Relaxed structures from a DFT study of interstitial N in Si (Fd-3m)

They can include metastable forms and reference structures, such as a clean host or a free molecule. Learned potentials proposed many of the starting structures, and made any amorphous part.

A periodic cell (NSi216, net moment 1 μB), relaxed in HSE06:
217
Lattice="16.3327 0 0 0 0 16.3327 0 -16.3327 0" pbc="T T T"
Si 11.559 -15.651 0.688
Si 0.689 -15.647 0.691
Si 6.156 -15.647 0.681
Si 3.423 -12.914 0.691
Si 8.851 -12.931 0.673
Si 14.29 -12.92 0.688
Si 0.687 -10.176 0.688
Si 6.129 -10.207 0.681
Si 11.569 -10.213 0.673
Si 3.404 -7.484 0.676
Si 8.845 -7.49 0.681
Si 14.286 -7.517 0.681
Si 0.683 -4.776 0.688
Si 6.123 -4.765 0.676
Si 11.553 -4.784 0.691
Si 14.285 -2.05 0.691
Si 3.415 -2.044 0.688
Si 8.815 -2.048 0.688
Si 4.793 -14.282 2.033
Si 10.202 -14.289 2.045
Si 15.654 -14.283 2.04
Si 7.492 -11.57 2.039
Si 12.927 -11.563 2.045
Si 2.052 -11.545 2.034
Si 10.209 -8.853 2.039
Si 4.765 -8.844 2.04
Si 12.92 -6.154 2.033
Si 2.045 -6.133 2.047
Si 7.482 -6.126 2.04
Si 4.771 -3.406 2.047
Si 10.184 -3.414 2.034
Si 15.652 -3.413 2.04
Si 2.052 -0.68 2.04
Si 12.921 -0.683 2.04
Si 15.652 -8.844 2.054
Si 7.483 -0.681 2.054
Si 8.84 -15.651 3.404
Si 14.289 -15.65 3.389
Si 3.429 -15.646 3.378
Si 0.688 -12.908 3.38
Si 6.139 -12.926 3.411
Si 11.563 -12.925 3.4
Si 3.408 -10.197 3.411
Si 8.85 -10.211 3.404
Si 14.29 -10.202 3.405
Si 0.682 -7.491 3.408
Si 6.123 -7.485 3.404
Si 11.565 -7.5 3.411
Si 3.408 -4.769 3.4
Si 8.836 -4.77 3.411
Si 14.285 -4.79 3.378
Si 0.684 -2.045 3.39
Si 6.129 -2.043 3.408
Si 11.547 -2.049 3.38
Si 2.073 -14.265 4.709
Si 12.928 -14.289 4.747
Si 15.66 -11.555 4.749
Si 2.044 -3.405 4.749
Si 12.903 -3.435 4.709
Si 10.193 -0.689 4.749
Si 15.652 -0.681 4.739
Si 7.493 -14.289 4.778
Si 4.773 -11.562 4.766
Si 10.209 -11.57 4.771
Si 12.928 -8.855 4.778
Si 2.044 -8.842 4.777
Si 7.487 -8.848 4.762
Si 4.764 -6.125 4.769
Si 10.2 -6.135 4.766
Si 15.644 -6.138 4.752
Si 7.48 -3.405 4.777
Si 4.777 -0.672 4.752
Si 0.717 -15.622 6.042
Si 14.261 -2.079 6.042
Si 6.126 -15.651 6.132
Si 11.547 -15.648 6.088
Si 3.41 -12.926 6.118
Si 8.859 -12.932 6.141
Si 14.287 -12.908 6.088
Si 0.683 -10.209 6.132
Si 6.131 -10.203 6.131
Si 11.571 -10.221 6.141
Si 3.402 -7.475 6.139
Si 8.842 -7.493 6.131
Si 14.289 -7.487 6.132
Si 0.681 -4.781 6.092
Si 6.113 -4.763 6.139
Si 11.565 -4.771 6.118
Si 3.42 -2.042 6.092
Si 8.847 -2.044 6.132
Si 15.696 -14.251 7.387
Si 15.617 -3.433 7.403
Si 12.889 -0.725 7.387
Si 2.071 -0.646 7.403
Si 4.76 -14.288 7.491
Si 10.229 -14.298 7.495
Si 2.048 -11.575 7.489
Si 7.491 -11.569 7.491
Si 12.937 -11.591 7.495
Si 10.207 -8.853 7.491
Si 4.764 -8.842 7.49
Si 15.652 -8.849 7.492
Si 2.03 -6.107 7.49
Si 7.481 -6.126 7.49
Si 12.926 -6.121 7.491
Si 4.745 -3.391 7.49
Si 10.213 -3.409 7.489
Si 7.487 -0.681 7.492
Si 14.468 -15.829 8.58
Si 0.506 -1.868 8.632
Si 3.391 -15.656 8.842
Si 8.857 -15.656 8.849
Si 0.678 -12.94 8.841
Si 6.127 -12.929 8.85
Si 3.405 -10.207 8.849
Si 14.294 -10.219 8.849
Si 0.677 -7.479 8.849
Si 11.568 -7.488 8.85
Si 8.846 -4.766 8.849
Si 14.294 -4.753 8.842
Si 6.118 -2.038 8.849
Si 11.578 -2.04 8.841
Si 11.668 -13.03 8.871
Si 8.866 -10.228 8.855
Si 6.1 -7.461 8.854
Si 3.303 -4.664 8.859
N 15.651 -0.68 9.165
Si 13.138 -14.499 10.166
Si 2.03 -14.302 10.214
Si 7.492 -14.293 10.206
Si 4.764 -11.57 10.213
Si 10.258 -11.62 10.192
Si 15.658 -11.581 10.208
Si 12.932 -8.854 10.206
Si 2.041 -8.843 10.206
Si 7.483 -8.845 10.202
Si 4.708 -6.07 10.195
Si 10.209 -6.125 10.213
Si 15.646 -6.115 10.208
Si 7.482 -3.403 10.206
Si 12.941 -3.391 10.214
Si 1.864 -3.226 10.172
Si 4.754 -0.675 10.208
Si 10.219 -0.687 10.208
Si 15.421 -0.45 10.858
Si 6.124 -15.65 11.565
Si 11.628 -15.694 11.555
Si 14.332 -12.99 11.555
Si 3.398 -12.935 11.571
Si 8.867 -12.94 11.562
Si 0.684 -10.211 11.565
Si 6.129 -10.207 11.568
Si 11.579 -10.229 11.562
Si 3.396 -7.471 11.563
Si 8.846 -7.49 11.568
Si 14.289 -7.486 11.565
Si 6.11 -4.757 11.563
Si 11.573 -4.759 11.571
Si 0.656 -4.724 11.557
Si 3.362 -2.017 11.557
Si 8.849 -2.045 11.565
Si 0.784 -15.555 11.783
Si 14.194 -2.145 11.783
Si 4.768 -14.291 12.933
Si 10.246 -14.309 12.899
Si 2.043 -11.564 12.936
Si 7.5 -11.572 12.92
Si 12.948 -11.608 12.899
Si 10.211 -8.861 12.92
Si 4.765 -8.837 12.921
Si 15.653 -8.848 12.922
Si 2.032 -6.099 12.909
Si 7.475 -6.127 12.921
Si 12.929 -6.13 12.933
Si 4.738 -3.393 12.909
Si 10.203 -3.405 12.936
Si 7.487 -0.682 12.922
Si 15.673 -14.23 13.04
Si 15.656 -3.462 13.025
Si 2.1 -0.685 13.025
Si 12.868 -0.701 13.04
Si 8.864 -15.656 14.27
Si 14.292 -15.653 14.326
Si 3.446 -15.638 14.347
Si 6.134 -12.926 14.283
Si 11.578 -12.939 14.28
Si 3.409 -10.199 14.284
Si 8.85 -10.211 14.288
Si 14.294 -10.225 14.27
Si 0.677 -7.474 14.275
Si 6.124 -7.486 14.29
Si 11.564 -7.496 14.283
Si 3.398 -4.76 14.285
Si 8.837 -4.771 14.284
Si 14.277 -4.807 14.347
Si 0.685 -2.046 14.331
Si 6.113 -2.039 14.275
Si 0.7 -12.876 14.363
Si 11.515 -2.061 14.363
Si 7.503 -14.291 15.633
Si 4.773 -11.562 15.644
Si 10.214 -11.576 15.642
Si 12.929 -8.865 15.633
Si 2.043 -8.833 15.637
Si 7.487 -8.849 15.649
Si 4.761 -6.123 15.646
Si 10.2 -6.134 15.644
Si 7.471 -3.405 15.637
Si 2.059 -14.277 15.68
Si 12.925 -14.287 15.667
Si 15.651 -11.533 15.686
Si 15.653 -6.155 15.679
Si 2.051 -3.412 15.671
Si 12.916 -3.42 15.681
Si 4.794 -0.681 15.679
Si 10.171 -0.679 15.686
Si 15.653 -0.681 15.679

A periodic cell (NSi216, charge -1), relaxed in HSE06:
217
Lattice="16.3327 0 0 0 0 16.3327 0 -16.3327 0" pbc="T T T"
Si 0.836 -15.853 0.419
Si 6.127 -15.656 0.675
Si 11.585 -15.638 0.692
Si 3.403 -12.949 0.673
Si 8.847 -12.927 0.683
Si 0.675 -10.211 0.688
Si 6.125 -10.208 0.678
Si 11.489 -10.131 0.68
Si 3.404 -7.489 0.679
Si 8.822 -7.455 0.677
Si 14.289 -7.483 0.682
Si 0.685 -4.765 0.673
Si 6.129 -4.765 0.672
Si 11.578 -4.754 0.676
Si 3.427 -2.069 0.658
Si 8.856 -2.037 0.679
Si 14.336 -2.019 0.666
Si 14.151 -12.776 0.761
N 15.871 -14.969 0.897
Si 4.767 -14.296 2.04
Si 10.209 -14.283 2.048
Si 2.026 -11.59 2.04
Si 7.483 -11.567 2.043
Si 4.761 -8.851 2.041
Si 15.645 -8.846 2.046
Si 2.041 -6.126 2.038
Si 7.475 -6.109 2.043
Si 12.93 -6.118 2.043
Si 4.773 -3.414 2.028
Si 10.22 -3.393 2.042
Si 15.66 -3.399 2.036
Si 2.082 -0.712 2.012
Si 7.489 -0.679 2.039
Si 12.974 -0.644 2.045
Si 12.803 -11.442 2.072
Si 10.157 -8.795 2.051
Si 15.391 -14.09 2.197
Si 3.394 -15.655 3.391
Si 8.848 -15.648 3.403
Si 0.651 -12.898 3.443
Si 6.124 -12.933 3.402
Si 11.536 -12.902 3.424
Si 3.395 -10.223 3.39
Si 8.829 -10.193 3.408
Si 14.266 -10.181 3.418
Si 0.677 -7.485 3.402
Si 6.116 -7.48 3.399
Si 11.56 -7.469 3.406
Si 3.396 -4.755 3.397
Si 8.848 -4.752 3.398
Si 14.297 -4.757 3.4
Si 0.679 -2.021 3.387
Si 6.119 -2.038 3.395
Si 11.596 -2.022 3.384
Si 14.211 -15.603 3.517
Si 2.03 -14.289 4.755
Si 7.485 -14.29 4.767
Si 12.852 -14.262 4.839
Si 4.758 -11.573 4.761
Si 10.18 -11.553 4.782
Si 15.63 -11.541 4.789
Si 2.036 -8.856 4.756
Si 7.471 -8.837 4.769
Si 12.918 -8.823 4.779
Si 4.754 -6.12 4.758
Si 10.202 -6.111 4.767
Si 15.651 -6.122 4.764
Si 2.03 -3.388 4.756
Si 7.482 -3.397 4.757
Si 12.934 -3.394 4.759
Si 4.758 -0.673 4.758
Si 10.216 -0.678 4.757
Si 15.645 -0.662 4.764
Si 6.124 -15.653 6.124
Si 0.679 -15.648 6.128
Si 3.397 -12.938 6.119
Si 8.83 -12.924 6.14
Si 14.275 -12.916 6.146
Si 0.667 -10.197 6.134
Si 6.114 -10.207 6.126
Si 11.562 -10.2 6.134
Si 3.397 -7.491 6.115
Si 8.844 -7.481 6.125
Si 14.287 -7.472 6.135
Si 0.68 -4.759 6.122
Si 6.124 -4.764 6.116
Si 11.57 -4.753 6.123
Si 3.4 -2.038 6.119
Si 8.85 -2.039 6.114
Si 14.297 -2.036 6.122
Si 11.523 -15.645 6.166
Si 4.763 -14.291 7.485
Si 10.183 -14.283 7.514
Si 15.647 -14.287 7.488
Si 2.034 -11.573 7.48
Si 7.472 -11.563 7.496
Si 12.921 -11.558 7.504
Si 4.755 -8.847 7.485
Si 10.202 -8.841 7.493
Si 15.644 -8.845 7.49
Si 2.038 -6.131 7.477
Si 7.483 -6.122 7.484
Si 12.925 -6.113 7.491
Si 4.765 -3.404 7.475
Si 10.207 -3.396 7.483
Si 15.65 -3.402 7.486
Si 2.041 -0.678 7.485
Si 7.493 -0.679 7.479
Si 12.928 -0.675 7.485
Si 3.406 -15.654 8.846
Si 3.396 -10.214 8.843
Si 0.682 -7.501 8.836
Si 6.124 -7.489 8.843
Si 3.408 -4.773 8.832
Si 8.849 -4.763 8.844
Si 0.682 -2.044 8.844
Si 6.135 -2.047 8.832
Si 11.57 -2.039 8.844
Si 8.843 -15.655 8.857
Si 14.291 -15.651 8.851
Si 0.679 -12.931 8.85
Si 6.118 -12.932 8.854
Si 11.566 -12.929 8.861
Si 8.845 -10.208 8.853
Si 14.289 -10.204 8.861
Si 11.569 -7.483 8.852
Si 14.291 -4.762 8.851
Si 2.043 -14.295 10.209
Si 7.497 -14.289 10.204
Si 12.934 -14.29 10.218
Si 4.753 -11.572 10.211
Si 10.207 -11.567 10.219
Si 15.651 -11.573 10.217
Si 2.037 -8.859 10.209
Si 7.483 -8.848 10.21
Si 12.927 -8.846 10.219
Si 15.648 -6.156 10.183
Si 4.764 -6.13 10.204
Si 10.208 -6.122 10.21
Si 2.047 -3.417 10.19
Si 7.492 -3.403 10.205
Si 12.93 -3.396 10.209
Si 4.779 -0.687 10.191
Si 10.217 -0.677 10.212
Si 15.655 -0.684 10.208
Si 6.154 -15.661 11.543
Si 0.69 -4.816 11.518
Si 3.421 -2.058 11.541
Si 0.687 -15.66 11.57
Si 11.58 -15.655 11.581
Si 3.396 -12.933 11.577
Si 8.852 -12.933 11.578
Si 14.3 -12.939 11.586
Si 0.681 -10.218 11.581
Si 6.122 -10.214 11.568
Si 11.574 -10.213 11.581
Si 3.406 -7.499 11.563
Si 8.849 -7.489 11.569
Si 14.292 -7.49 11.576
Si 6.132 -4.77 11.563
Si 11.573 -4.761 11.57
Si 8.858 -2.044 11.568
Si 14.292 -2.041 11.571
Si 4.805 -14.299 12.884
Si 10.22 -14.288 12.94
Si 15.664 -14.305 12.946
Si 7.484 -11.572 12.931
Si 12.934 -11.577 12.946
Si 4.762 -8.858 12.931
Si 15.648 -8.856 12.939
Si 10.209 -8.85 12.934
Si 2.045 -6.141 12.921
Si 7.491 -6.128 12.93
Si 12.929 -6.124 12.932
Si 15.652 -3.48 12.85
Si 4.773 -3.411 12.923
Si 10.22 -3.397 12.935
Si 2.063 -0.709 12.897
Si 7.5 -0.682 12.927
Si 2.023 -11.588 12.956
Si 12.956 -0.661 12.954
Si 3.479 -15.681 14.213
Si 0.711 -2.168 14.165
Si 8.857 -15.653 14.295
Si 14.341 -15.665 14.338
Si 0.684 -12.967 14.335
Si 6.124 -12.936 14.289
Si 11.593 -12.95 14.317
Si 3.398 -10.217 14.295
Si 8.848 -10.214 14.291
Si 14.301 -10.224 14.311
Si 0.682 -7.493 14.291
Si 6.13 -7.497 14.286
Si 11.571 -7.486 14.29
Si 3.418 -4.787 14.279
Si 8.858 -4.765 14.288
Si 14.294 -4.765 14.287
Si 6.144 -2.053 14.282
Si 11.585 -2.033 14.295
Si 15.733 -0.834 15.512
Si 2.156 -14.341 15.571
Si 4.774 -6.139 15.648
Si 15.653 -6.127 15.649
Si 2.057 -3.43 15.627
Si 4.785 -0.695 15.635
Si 7.49 -14.292 15.651
Si 12.977 -14.278 15.702
Si 4.761 -11.575 15.657
Si 10.21 -11.57 15.652
Si 15.638 -11.592 15.697
Si 2.039 -8.854 15.658
Si 7.49 -8.849 15.652
Si 12.926 -8.846 15.655
Si 10.215 -6.12 15.653
Si 7.5 -3.406 15.65
Si 12.95 -3.387 15.662
Si 10.225 -0.672 15.661

A periodic cell (NSi216, charge +1), relaxed in HSE06:
217
Lattice="16.3327 0 0 0 0 16.3327 0 -16.3327 0" pbc="T T T"
Si 11.556 -15.651 0.69
Si 0.689 -15.643 0.695
Si 6.15 -15.644 0.682
Si 3.422 -12.91 0.691
Si 8.849 -12.928 0.675
Si 14.29 -12.917 0.69
Si 0.687 -10.181 0.681
Si 6.128 -10.204 0.681
Si 11.567 -10.21 0.675
Si 3.403 -7.483 0.675
Si 8.843 -7.489 0.681
Si 14.283 -7.511 0.682
Si 0.681 -4.776 0.69
Si 6.122 -4.764 0.675
Si 11.549 -4.783 0.691
Si 3.415 -2.042 0.69
Si 8.82 -2.048 0.681
Si 14.282 -2.05 0.695
Si 4.789 -14.279 2.034
Si 10.199 -14.287 2.045
Si 15.653 -14.28 2.042
Si 7.49 -11.567 2.039
Si 12.926 -11.56 2.045
Si 2.052 -11.543 2.034
Si 10.206 -8.851 2.039
Si 4.764 -8.842 2.039
Si 15.652 -8.846 2.047
Si 2.045 -6.132 2.046
Si 7.481 -6.125 2.039
Si 12.918 -6.15 2.034
Si 4.771 -3.405 2.046
Si 10.182 -3.413 2.034
Si 15.65 -3.413 2.042
Si 2.052 -0.678 2.042
Si 7.485 -0.68 2.047
Si 12.919 -0.681 2.042
Si 8.839 -15.65 3.403
Si 3.426 -15.644 3.38
Si 14.287 -15.648 3.389
Si 0.688 -12.906 3.38
Si 6.137 -12.924 3.411
Si 11.563 -12.924 3.398
Si 3.408 -10.194 3.411
Si 8.848 -10.209 3.403
Si 14.289 -10.2 3.403
Si 0.682 -7.493 3.403
Si 6.123 -7.484 3.403
Si 11.563 -7.498 3.411
Si 3.408 -4.768 3.398
Si 8.833 -4.769 3.411
Si 14.283 -4.787 3.38
Si 0.683 -2.044 3.389
Si 6.132 -2.043 3.403
Si 11.545 -2.049 3.38
Si 2.07 -14.261 4.712
Si 12.927 -14.288 4.746
Si 15.662 -11.552 4.747
Si 15.641 -6.141 4.747
Si 2.043 -3.404 4.746
Si 12.9 -3.431 4.712
Si 4.78 -0.67 4.747
Si 10.191 -0.69 4.747
Si 15.652 -0.68 4.737
Si 7.493 -14.288 4.776
Si 4.773 -11.559 4.765
Si 10.208 -11.569 4.768
Si 12.927 -8.854 4.776
Si 2.044 -8.839 4.776
Si 7.485 -8.846 4.761
Si 4.763 -6.124 4.768
Si 10.198 -6.134 4.765
Si 7.478 -3.405 4.776
Si 0.71 -15.621 6.043
Si 14.26 -2.071 6.043
Si 6.127 -15.65 6.13
Si 11.547 -15.65 6.085
Si 3.409 -12.923 6.117
Si 8.859 -12.93 6.137
Si 14.289 -12.908 6.085
Si 0.682 -10.205 6.13
Si 6.131 -10.201 6.13
Si 11.569 -10.22 6.137
Si 3.402 -7.473 6.138
Si 8.84 -7.492 6.13
Si 14.289 -7.488 6.13
Si 0.682 -4.785 6.085
Si 6.112 -4.763 6.138
Si 11.562 -4.77 6.117
Si 3.424 -2.043 6.085
Si 8.844 -2.043 6.13
Si 15.695 -14.247 7.396
Si 15.608 -3.445 7.396
Si 12.886 -0.724 7.396
Si 2.085 -0.636 7.396
Si 4.763 -14.283 7.485
Si 10.225 -14.304 7.489
Si 2.049 -11.568 7.485
Si 7.492 -11.568 7.488
Si 12.943 -11.586 7.489
Si 10.207 -8.853 7.488
Si 4.764 -8.84 7.488
Si 15.652 -8.846 7.49
Si 2.027 -6.106 7.489
Si 7.479 -6.125 7.488
Si 12.922 -6.124 7.485
Si 4.745 -3.388 7.489
Si 10.207 -3.41 7.485
Si 7.485 -0.68 7.49
Si 14.455 -15.816 8.595
Si 0.515 -1.876 8.595
Si 3.402 -15.654 8.84
Si 8.853 -15.655 8.849
Si 0.678 -12.929 8.84
Si 6.128 -12.927 8.847
Si 3.405 -10.204 8.847
Si 14.294 -10.214 8.849
Si 0.677 -7.479 8.849
Si 11.566 -7.489 8.847
Si 8.843 -4.766 8.847
Si 14.293 -4.763 8.84
Si 6.118 -2.038 8.849
Si 11.568 -2.039 8.84
Si 11.668 -13.029 8.854
Si 8.871 -10.232 8.852
Si 6.1 -7.461 8.852
Si 3.303 -4.664 8.854
N 15.652 -0.68 9.163
Si 13.105 -14.466 10.187
Si 2.043 -14.289 10.198
Si 7.491 -14.291 10.205
Si 4.766 -11.566 10.208
Si 10.263 -11.624 10.196
Si 15.659 -11.573 10.208
Si 12.93 -8.852 10.205
Si 2.041 -8.841 10.205
Si 7.485 -8.846 10.201
Si 4.707 -6.068 10.197
Si 10.205 -6.127 10.208
Si 15.645 -6.119 10.208
Si 7.48 -3.402 10.205
Si 12.928 -3.404 10.198
Si 1.865 -3.226 10.187
Si 4.758 -0.673 10.208
Si 10.212 -0.687 10.208
Si 15.652 -0.68 10.852
Si 11.604 -15.682 11.561
Si 6.126 -15.648 11.566
Si 14.321 -12.965 11.561
Si 3.404 -12.928 11.571
Si 8.863 -12.938 11.562
Si 0.684 -10.205 11.566
Si 6.128 -10.204 11.567
Si 11.577 -10.224 11.562
Si 3.394 -7.469 11.562
Si 8.843 -7.489 11.567
Si 14.287 -7.487 11.566
Si 6.108 -4.755 11.562
Si 11.567 -4.765 11.571
Si 0.649 -4.727 11.561
Si 3.366 -2.01 11.561
Si 8.844 -2.045 11.566
Si 0.799 -15.532 11.78
Si 14.171 -2.16 11.78
Si 4.771 -14.287 12.931
Si 10.233 -14.3 12.912
Si 2.045 -11.561 12.931
Si 7.498 -11.568 12.92
Si 12.939 -11.594 12.912
Si 10.207 -8.859 12.92
Si 4.764 -8.834 12.92
Si 15.652 -8.846 12.924
Si 2.031 -6.099 12.912
Si 7.473 -6.125 12.92
Si 12.926 -6.132 12.931
Si 4.738 -3.392 12.912
Si 10.2 -3.406 12.931
Si 7.485 -0.68 12.924
Si 15.642 -14.231 13.039
Si 15.661 -3.462 13.04
Si 2.101 -0.69 13.04
Si 12.87 -0.67 13.039
Si 8.858 -15.655 14.276
Si 3.448 -15.628 14.348
Si 14.287 -15.648 14.345
Si 0.704 -12.884 14.348
Si 6.135 -12.922 14.284
Si 11.573 -12.934 14.285
Si 3.41 -10.197 14.284
Si 8.847 -10.208 14.289
Si 14.294 -10.219 14.276
Si 0.677 -7.474 14.276
Si 6.123 -7.484 14.289
Si 11.561 -7.496 14.284
Si 3.398 -4.759 14.286
Si 8.836 -4.77 14.284
Si 14.267 -4.809 14.348
Si 11.523 -2.065 14.348
Si 0.683 -2.044 14.346
Si 6.113 -2.038 14.276
Si 7.499 -14.288 15.637
Si 4.773 -11.559 15.644
Si 10.21 -11.571 15.646
Si 12.927 -8.86 15.637
Si 2.044 -8.832 15.637
Si 7.485 -8.846 15.649
Si 4.761 -6.122 15.646
Si 10.198 -6.134 15.644
Si 7.472 -3.405 15.637
Si 2.057 -14.275 15.682
Si 12.917 -14.278 15.677
Si 15.649 -11.541 15.677
Si 15.654 -6.152 15.677
Si 2.054 -3.415 15.677
Si 12.914 -3.418 15.682
Si 4.791 -0.682 15.677
Si 10.18 -0.678 15.677
Si 15.652 -0.68 15.69

A periodic cell (NSi216, charge -1), relaxed in HSE06:
217
Lattice="16.3327 0 0 0 0 16.3327 0 -16.3327 0" pbc="T T T"
Si 0.689 -15.648 0.688
Si 6.16 -15.646 0.674
Si 11.56 -15.65 0.683
Si 3.427 -12.914 0.694
Si 8.853 -12.93 0.666
Si 14.289 -12.921 0.683
Si 0.685 -10.172 0.691
Si 6.129 -10.207 0.68
Si 11.569 -10.214 0.666
Si 3.402 -7.483 0.677
Si 8.846 -7.49 0.68
Si 14.285 -7.521 0.674
Si 0.683 -4.777 0.686
Si 6.122 -4.763 0.677
Si 11.553 -4.788 0.694
Si 14.287 -2.05 0.688
Si 3.416 -2.044 0.686
Si 8.811 -2.045 0.691
Si 4.801 -14.281 2.029
Si 10.201 -14.287 2.041
Si 15.654 -14.283 2.037
Si 7.494 -11.57 2.037
Si 12.926 -11.562 2.041
Si 2.051 -11.544 2.033
Si 10.209 -8.855 2.037
Si 4.765 -8.844 2.039
Si 12.92 -6.162 2.029
Si 2.043 -6.13 2.049
Si 7.483 -6.126 2.039
Si 4.769 -3.404 2.049
Si 10.183 -3.412 2.033
Si 15.652 -3.414 2.038
Si 2.053 -0.68 2.038
Si 12.922 -0.683 2.037
Si 15.651 -8.837 2.056
Si 7.476 -0.68 2.056
Si 3.435 -15.645 3.371
Si 8.834 -15.648 3.399
Si 14.287 -15.648 3.388
Si 0.686 -12.907 3.38
Si 6.141 -12.925 3.411
Si 11.56 -12.921 3.397
Si 3.406 -10.196 3.412
Si 8.851 -10.212 3.404
Si 14.287 -10.195 3.399
Si 0.679 -7.483 3.415
Si 6.122 -7.483 3.404
Si 11.564 -7.502 3.411
Si 3.404 -4.765 3.404
Si 8.835 -4.767 3.412
Si 14.284 -4.796 3.371
Si 0.683 -2.044 3.389
Si 6.123 -2.04 3.415
Si 11.546 -2.047 3.38
Si 2.081 -14.264 4.701
Si 12.924 -14.285 4.744
Si 15.654 -11.548 4.743
Si 12.903 -3.442 4.701
Si 10.187 -0.682 4.743
Si 15.651 -0.679 4.738
Si 7.494 -14.285 4.78
Si 4.773 -11.56 4.766
Si 10.208 -11.569 4.775
Si 12.924 -8.855 4.78
Si 2.041 -8.84 4.779
Si 7.486 -8.847 4.761
Si 4.762 -6.123 4.771
Si 10.199 -6.134 4.766
Si 15.641 -6.128 4.762
Si 2.04 -3.401 4.756
Si 7.479 -3.402 4.779
Si 4.767 -0.67 4.762
Si 0.726 -15.618 6.031
Si 14.257 -2.087 6.031
Si 6.125 -15.648 6.134
Si 11.528 -15.633 6.08
Si 3.41 -12.926 6.118
Si 8.864 -12.937 6.148
Si 14.272 -12.889 6.08
Si 0.679 -10.21 6.132
Si 6.131 -10.202 6.132
Si 11.576 -10.225 6.148
Si 3.397 -7.47 6.141
Si 8.841 -7.492 6.132
Si 14.287 -7.486 6.134
Si 0.672 -4.763 6.108
Si 6.109 -4.758 6.141
Si 11.565 -4.771 6.118
Si 3.402 -2.033 6.108
Si 8.849 -2.04 6.132
Si 15.7 -14.233 7.343
Si 12.872 -0.728 7.343
Si 15.614 -3.407 7.426
Si 2.046 -0.642 7.426
Si 4.758 -14.287 7.494
Si 10.249 -14.27 7.514
Si 2.043 -11.58 7.49
Si 7.493 -11.566 7.491
Si 12.909 -11.61 7.514
Si 10.205 -8.854 7.491
Si 15.647 -8.852 7.494
Si 4.762 -8.839 7.49
Si 2.025 -6.1 7.494
Si 7.479 -6.123 7.49
Si 12.926 -6.119 7.494
Si 4.74 -3.386 7.494
Si 10.219 -3.404 7.49
Si 7.491 -0.675 7.494
Si 14.461 -15.822 8.483
Si 0.454 -1.815 8.689
Si 3.384 -15.65 8.847
Si 8.868 -15.647 8.843
Si 0.674 -12.951 8.839
Si 3.403 -10.209 8.847
Si 14.286 -10.229 8.843
Si 0.673 -7.48 8.849
Si 8.848 -4.764 8.847
Si 14.289 -4.745 8.847
Si 6.119 -2.034 8.849
Si 11.59 -2.035 8.839
Si 11.718 -13.079 8.937
Si 6.128 -12.928 8.85
Si 8.862 -10.223 8.86
Si 6.092 -7.453 8.855
Si 11.567 -7.489 8.85
Si 3.289 -4.65 8.864
N 15.601 -0.629 9.195
Si 2.015 -14.315 10.23
Si 7.498 -14.292 10.204
Si 4.761 -11.572 10.213
Si 10.265 -11.626 10.161
Si 15.654 -11.586 10.204
Si 12.931 -8.859 10.204
Si 2.04 -8.844 10.205
Si 7.477 -8.838 10.198
Si 4.699 -6.06 10.194
Si 10.211 -6.122 10.213
Si 15.645 -6.112 10.207
Si 7.483 -3.401 10.205
Si 12.954 -3.376 10.23
Si 1.848 -3.209 10.177
Si 4.751 -0.674 10.207
Si 10.225 -0.682 10.204
Si 13.325 -14.686 10.255
Si 15.218 -0.246 10.873
Si 8.879 -12.934 11.55
Si 11.573 -10.24 11.55
Si 11.652 -15.724 11.564
Si 6.125 -15.648 11.562
Si 14.363 -13.013 11.564
Si 3.39 -12.938 11.568
Si 0.683 -10.216 11.56
Si 6.13 -10.207 11.565
Si 3.397 -7.473 11.562
Si 8.846 -7.491 11.565
Si 14.287 -7.486 11.562
Si 6.112 -4.758 11.562
Si 11.577 -4.751 11.568
Si 0.66 -4.726 11.559
Si 3.365 -2.021 11.559
Si 8.855 -2.044 11.56
Si 0.765 -15.594 11.776
Si 14.233 -2.126 11.776
Si 4.766 -14.291 12.93
Si 10.261 -14.313 12.878
Si 2.043 -11.565 12.938
Si 7.505 -11.575 12.912
Si 12.952 -11.622 12.878
Si 10.214 -8.866 12.912
Si 15.652 -8.851 12.917
Si 4.768 -8.838 12.919
Si 2.034 -6.102 12.907
Si 7.477 -6.129 12.919
Si 12.93 -6.127 12.93
Si 4.741 -3.395 12.907
Si 10.204 -3.404 12.938
Si 7.49 -0.681 12.917
Si 15.658 -3.464 13.019
Si 2.103 -0.686 13.019
Si 15.707 -14.235 13.051
Si 12.874 -0.735 13.051
Si 8.874 -15.653 14.258
Si 14.296 -15.657 14.312
Si 3.444 -15.641 14.344
Si 6.136 -12.926 14.277
Si 11.583 -12.944 14.27
Si 3.409 -10.198 14.283
Si 8.851 -10.212 14.283
Si 14.292 -10.235 14.258
Si 0.676 -7.476 14.272
Si 6.125 -7.486 14.289
Si 11.565 -7.497 14.277
Si 3.4 -4.76 14.284
Si 8.837 -4.77 14.283
Si 14.28 -4.805 14.344
Si 0.689 -2.05 14.327
Si 6.115 -2.037 14.272
Si 0.709 -12.874 14.378
Si 11.513 -2.07 14.378
Si 7.509 -14.292 15.623
Si 4.774 -11.562 15.642
Si 10.218 -11.579 15.633
Si 7.489 -8.85 15.647
Si 12.931 -8.87 15.623
Si 2.043 -8.832 15.637
Si 4.761 -6.122 15.647
Si 10.201 -6.135 15.642
Si 7.471 -3.404 15.637
Si 2.067 -14.277 15.686
Si 12.931 -14.292 15.658
Si 15.651 -11.529 15.687
Si 15.651 -6.155 15.676
Si 2.051 -3.412 15.669
Si 12.916 -3.428 15.686
Si 4.794 -0.679 15.676
Si 10.169 -0.679 15.687
Si 15.653 -0.682 15.673
